Relaxed structures: Pnnm RuSb2(010) on P63/mmc ScAl3C3(10-12)

3 cells of RuSb2(010) on 1 of ScAl3C3(10-12), with [001] along [1-210]; the film is strained by +4.4% and −1.2% in the plane and −0.1% along its normal. The learned potential PET-MAD placed the film on the substrate, for up to three pairs of terminations. DFT then relaxed up to 6 Å on each side of the interface, with the rest of the substrate held and the rest of the film rigid, and the same atoms of each slab alone.

The interface (54 Al, 54 C, 21 Ru, 42 Sb and 18 Sc atoms), relaxed in r2SCAN+rVV10:
189
Lattice="3.3425 0 0 0 17.6663 0 0 0 60.48" pbc="T T F"
Al 1.672 16.265 6.73
C 3.341 8.036 6.805
Al 3.34 6.083 7.151
C 1.671 14.405 7.24
C 0.002 17.131 7.322
Al 1.669 7.85 7.665
Sc 1.67 1.24 7.782
Sc 0 9.958 7.902
C 1.669 5.744 8.04
Al 1.671 12.739 8.119
Al 3.342 14.885 8.072
C 0 2.703 8.231
Al 1.669 3.83 8.598
C 0 12.064 9.012
C 1.671 9.18 9.186
Al 0 17.21 9.4
C 1.671 0.497 10.033
Al 1.671 6.114 10.01
C 3.342 15.299 10.005
Al 3.342 8.626 10.309
Sc 0.001 2.247 10.422
Sc 1.671 11.03 10.498
Al 3.341 13.419 10.641
C 1.672 3.98 10.827
C 3.342 6.736 10.866
Al 1.671 15.625 10.904
Al 0.001 4.862 11.608
C 1.671 13.018 11.787
C 0.001 9.966 11.863
Al 1.671 0.464 12.074
Al 0 7.4 12.732
C 1.671 16.233 12.732
C 0 1.45 12.753
Al 1.671 9.613 12.985
Sc 1.671 3.142 13.187
Sc 0 11.975 13.187
Al 1.671 14.336 13.39
C 0 4.833 13.622
C 1.671 7.716 13.643
Al 0 16.549 13.643
Al 1.671 5.819 14.301
C 0 13.983 14.534
C 1.671 10.915 14.576
Al 0 1.413 14.809
C 1.671 2.399 15.488
Al 1.671 8.349 15.467
C 0 17.182 15.467
Al 0 10.562 15.72
Sc 0 4.09 15.922
Sc 1.671 12.923 15.922
Al 0 15.285 16.124
C 1.671 5.782 16.357
C 0 8.665 16.378
Al 1.671 17.498 16.378
Al 0 6.768 17.036
C 0 11.864 17.311
C 1.671 14.931 17.268
Al 1.671 2.361 17.543
C 1.671 0.464 18.201
C 0 3.347 18.223
Al 0 9.297 18.201
Al 1.671 11.51 18.455
Sc 1.671 5.039 18.657
Sc 0 13.872 18.657
Al 1.671 16.233 18.859
Al 0 0.78 19.113
C 0 6.731 19.092
C 1.671 9.613 19.113
Al 1.671 7.716 19.771
C 1.671 12.813 20.046
C 0 15.88 20.003
Al 0 3.31 20.278
C 0 1.413 20.936
Al 1.671 10.246 20.936
C 1.671 4.296 20.957
Al 0 12.459 21.19
Sc 0 5.987 21.392
Sc 1.671 14.821 21.392
Al 0 17.182 21.594
Al 1.671 1.729 21.848
C 1.671 7.679 21.826
C 0 10.562 21.848
Al 0 8.665 22.506
C 1.671 16.828 22.738
C 0 13.761 22.781
Al 1.671 4.258 23.013
C 1.671 2.361 23.671
C 0 5.244 23.692
Al 0 11.194 23.671
Al 1.671 13.408 23.925
Sc 1.671 6.936 24.127
Sc 0 15.769 24.127
Al 1.671 0.464 24.329
Al 0 2.678 24.583
C 0 8.628 24.561
C 1.671 11.511 24.583
Al 1.671 9.614 25.241
C 0.001 0.102 25.492
C 1.673 14.712 25.501
Al 0 5.202 25.722
C 1.672 6.237 26.311
C 0.001 3.301 26.416
Al 1.672 12.082 26.453
Al 0.002 14.325 26.619
Sc 0 7.911 26.809
Sc 1.673 16.673 26.881
Al 0.002 1.4 27.062
C 1.672 9.576 27.344
Al 1.672 3.551 27.365
C 0.001 12.449 27.38
Al 0.001 10.544 28.06
C 0.004 15.592 28.225
C 1.674 1.104 28.277
Al 1.672 6.152 28.275
C 0.001 7.06 29.042
C 1.672 4.338 29.132
Al 0.002 13.32 29.142
Al 1.676 15.36 29.423
Sc 0.006 0.097 29.583
Sc 1.672 8.598 29.64
Al 1.674 2.474 29.89
Al 0.001 5.098 29.895
C 0.001 10.536 30.137
C 1.673 13.501 30.144
Al 1.672 11.649 30.674
C 0.002 1.794 31.023
Sb 3.326 15.66 31.87
Sb 0.001 3.981 32.226
Sb 0.001 9.55 32.171
Ru 1.673 1.923 32.433
Ru 1.668 13.641 32.514
Ru 1.672 7.752 32.825
Sb 0.001 0.13 33.711
Sb 3.341 11.965 33.701
Sb 0.001 6.136 33.975
Sb 1.671 14.725 35.106
Sb 1.672 2.968 35.185
Sb 1.672 8.878 35.211
Ru 0 10.746 36.078
Ru 0 16.605 36.061
Ru 0.001 4.821 36.157
Sb 1.672 0.783 37.057
Sb 1.672 6.672 37.057
Sb 1.672 12.56 37.057
Sb 0 3.721 38.513
Sb 0 9.61 38.513
Sb 0 15.498 38.513
Ru 1.668 1.863 39.457
Ru 1.668 7.751 39.457
Ru 1.668 13.64 39.457
Sb 3.341 0.002 40.404
Sb 3.341 5.891 40.404
Sb 3.341 11.78 40.404
Sb 1.67 2.954 41.855
Sb 1.67 8.843 41.855
Sb 1.67 14.732 41.855
Ru 0 4.809 42.807
Ru 0 10.698 42.807
Ru 0 16.587 42.807
Sb 1.672 0.783 43.749
Sb 1.672 6.672 43.749
Sb 1.672 12.56 43.749
Sb 0 3.721 45.205
Sb 0 9.61 45.205
Sb 0 15.498 45.205
Ru 1.668 1.863 46.149
Ru 1.668 7.751 46.149
Ru 1.668 13.64 46.149
Sb 3.341 0.002 47.096
Sb 3.341 5.891 47.096
Sb 3.341 11.78 47.096
Sb 1.67 2.954 48.547
Sb 1.67 8.843 48.547
Sb 1.67 14.732 48.547
Ru 3.34 4.798 49.505
Ru 3.34 10.687 49.505
Ru 3.34 16.575 49.505
Sb 1.672 0.763 50.414
Sb 1.672 6.652 50.414
Sb 1.672 12.54 50.414
Sb 0.005 3.701 51.936
Sb 0.005 9.59 51.936
Sb 0.005 15.479 51.936
Ru 1.669 1.78 52.723
Ru 1.669 7.669 52.723
Ru 1.669 13.557 52.723
Sb 0.002 0.031 53.828
Sb 0.002 5.919 53.828
Sb 0.002 11.808 53.828

The slab of P63/mmc ScAl3C3(10-12) alone (54 Al, 54 C and 18 Sc atoms), relaxed in r2SCAN+rVV10:
126
Lattice="3.3425 0 0 0 17.6663 0 0 0 38.4" pbc="T T F"
C 3.341 8.036 7.347
Al 1.672 16.265 7.272
Al 3.34 6.083 7.693
C 1.671 14.405 7.782
C 0.002 17.131 7.864
Al 1.669 7.85 8.206
Sc 1.67 1.24 8.324
Sc 0 9.958 8.444
C 1.669 5.744 8.582
Al 3.342 14.885 8.613
Al 1.671 12.739 8.661
C 0 2.703 8.772
Al 1.669 3.83 9.14
C 0 12.064 9.554
C 1.671 9.18 9.728
Al 0 17.21 9.942
C 3.342 15.299 10.547
C 1.671 0.497 10.575
Al 1.671 6.114 10.552
Al 3.342 8.626 10.851
Sc 0.001 2.247 10.963
Sc 1.671 11.03 11.039
Al 3.341 13.419 11.182
C 1.672 3.98 11.369
C 3.342 6.736 11.408
Al 1.671 15.625 11.446
Al 0.001 4.862 12.149
C 1.671 13.018 12.328
C 0.001 9.966 12.404
Al 1.671 0.464 12.615
C 0 1.45 13.295
Al 0 7.4 13.273
C 1.671 16.233 13.273
Al 1.671 9.613 13.527
Sc 1.671 3.142 13.729
Sc 0 11.975 13.729
Al 1.671 14.336 13.931
C 0 4.833 14.164
C 1.671 7.716 14.185
Al 0 16.549 14.185
Al 1.671 5.819 14.843
C 1.671 10.915 15.118
C 0 13.983 15.075
Al 0 1.413 15.35
C 1.671 2.399 16.029
Al 1.671 8.349 16.008
C 0 17.182 16.008
Al 0 10.562 16.262
Sc 0 4.09 16.464
Sc 1.671 12.923 16.464
Al 0 15.285 16.666
C 1.671 5.782 16.898
C 0 8.665 16.92
Al 1.671 17.498 16.92
Al 0 6.768 17.578
C 1.671 14.931 17.81
C 0 11.864 17.853
Al 1.671 2.361 18.085
C 1.671 0.464 18.743
Al 0 9.297 18.743
C 0 3.347 18.764
Al 1.671 11.51 18.997
Sc 1.671 5.039 19.199
Sc 0 13.872 19.199
Al 1.671 16.233 19.401
C 0 6.731 19.633
Al 0 0.78 19.655
C 1.671 9.613 19.655
Al 1.671 7.716 20.313
C 0 15.88 20.545
C 1.671 12.813 20.587
Al 0 3.31 20.82
C 0 1.413 21.478
C 1.671 4.296 21.499
Al 1.671 10.246 21.478
Al 0 12.459 21.732
Sc 0 5.987 21.934
Sc 1.671 14.821 21.934
Al 0 17.182 22.136
Al 1.671 1.729 22.39
C 1.671 7.679 22.368
C 0 10.562 22.39
Al 0 8.665 23.047
C 0 13.761 23.322
C 1.671 16.828 23.28
Al 1.671 4.258 23.555
C 1.671 2.361 24.213
C 0 5.244 24.234
Al 0 11.194 24.213
Al 1.671 13.408 24.466
Sc 1.671 6.936 24.669
Sc 0 15.769 24.669
Al 1.671 0.464 24.871
Al 0 2.678 25.124
C 0 8.628 25.103
C 1.671 11.511 25.124
Al 1.671 9.614 25.782
C 0 0.116 25.996
C 1.671 14.73 26.073
Al 0 5.213 26.253
C 0 3.34 26.98
C 1.671 6.098 27.018
Al 1.671 12.078 26.972
Al 0 14.314 27.224
Sc 0 7.825 27.437
Sc 1.671 16.725 27.371
Al 0 1.459 27.559
Al 1.671 3.929 27.849
C 1.671 9.588 27.822
C 0 12.439 27.867
Al 0 10.52 28.48
C 1.672 0.918 28.673
C 0 15.687 28.846
Al 1.671 6.225 29.23
C 0 7.356 29.623
C 1.672 4.329 29.801
Al 0 12.857 29.8
Al 1.671 15.012 29.763
Sc 0 0.148 29.968
Sc 1.672 8.807 30.068
Al 1.671 2.236 30.235
C 0 10.613 30.552
C 1.671 13.341 30.64
Al 0 3.986 30.697
C 0 2.028 31.08
Al 1.671 11.473 31.144

The strained slab of Pnnm RuSb2(010) alone (21 Ru and 42 Sb atoms), relaxed in r2SCAN+rVV10:
63
Lattice="3.3425 0 0 0 17.6663 0 0 0 35.84" pbc="T T F"
Sb 0.01 3.632 6.897
Sb 0.009 9.521 6.897
Sb 0.009 15.409 6.897
Ru 1.682 1.882 8.024
Ru 1.681 7.771 8.024
Ru 1.681 13.659 8.024
Sb 0.009 5.842 8.796
Sb 0.009 11.731 8.795
Sb 0.009 17.619 8.796
Sb 1.68 2.923 10.3
Sb 1.68 8.811 10.3
Sb 1.68 14.7 10.3
Ru 0.009 4.764 11.227
Ru 0.009 10.653 11.227
Ru 0.009 16.541 11.227
Sb 1.68 0.721 12.171
Sb 1.68 6.61 12.171
Sb 1.68 12.498 12.171
Sb 0.008 3.659 13.627
Sb 0.008 9.548 13.627
Sb 0.008 15.436 13.627
Ru 1.677 1.801 14.571
Ru 1.677 7.689 14.571
Ru 1.677 13.578 14.571
Sb 0.006 5.829 15.518
Sb 0.006 11.718 15.518
Sb 0.006 17.607 15.518
Sb 1.678 2.892 16.968
Sb 1.678 8.781 16.968
Sb 1.678 14.67 16.968
Ru 0.008 4.747 17.921
Ru 0.008 10.636 17.921
Ru 0.008 16.525 17.921
Sb 1.68 0.721 18.863
Sb 1.68 6.61 18.863
Sb 1.68 12.498 18.863
Sb 0.008 3.659 20.319
Sb 0.008 9.548 20.319
Sb 0.008 15.436 20.319
Ru 1.677 1.801 21.262
Ru 1.677 7.689 21.262
Ru 1.677 13.578 21.262
Sb 0.006 5.829 22.21
Sb 0.006 11.718 22.21
Sb 0.006 17.607 22.21
Sb 1.678 2.892 23.66
Sb 1.678 8.781 23.66
Sb 1.678 14.67 23.66
Ru 0.006 4.736 24.619
Ru 0.006 10.625 24.619
Ru 0.006 16.513 24.619
Sb 1.68 0.701 25.527
Sb 1.68 6.59 25.527
Sb 1.68 12.478 25.527
Sb 0.013 3.639 27.049
Sb 0.013 9.528 27.049
Sb 0.013 15.416 27.049
Ru 1.677 1.718 27.837
Ru 1.677 7.607 27.837
Ru 1.677 13.495 27.837
Sb 0.01 5.857 28.941
Sb 0.01 11.746 28.941
Sb 0.01 17.635 28.941
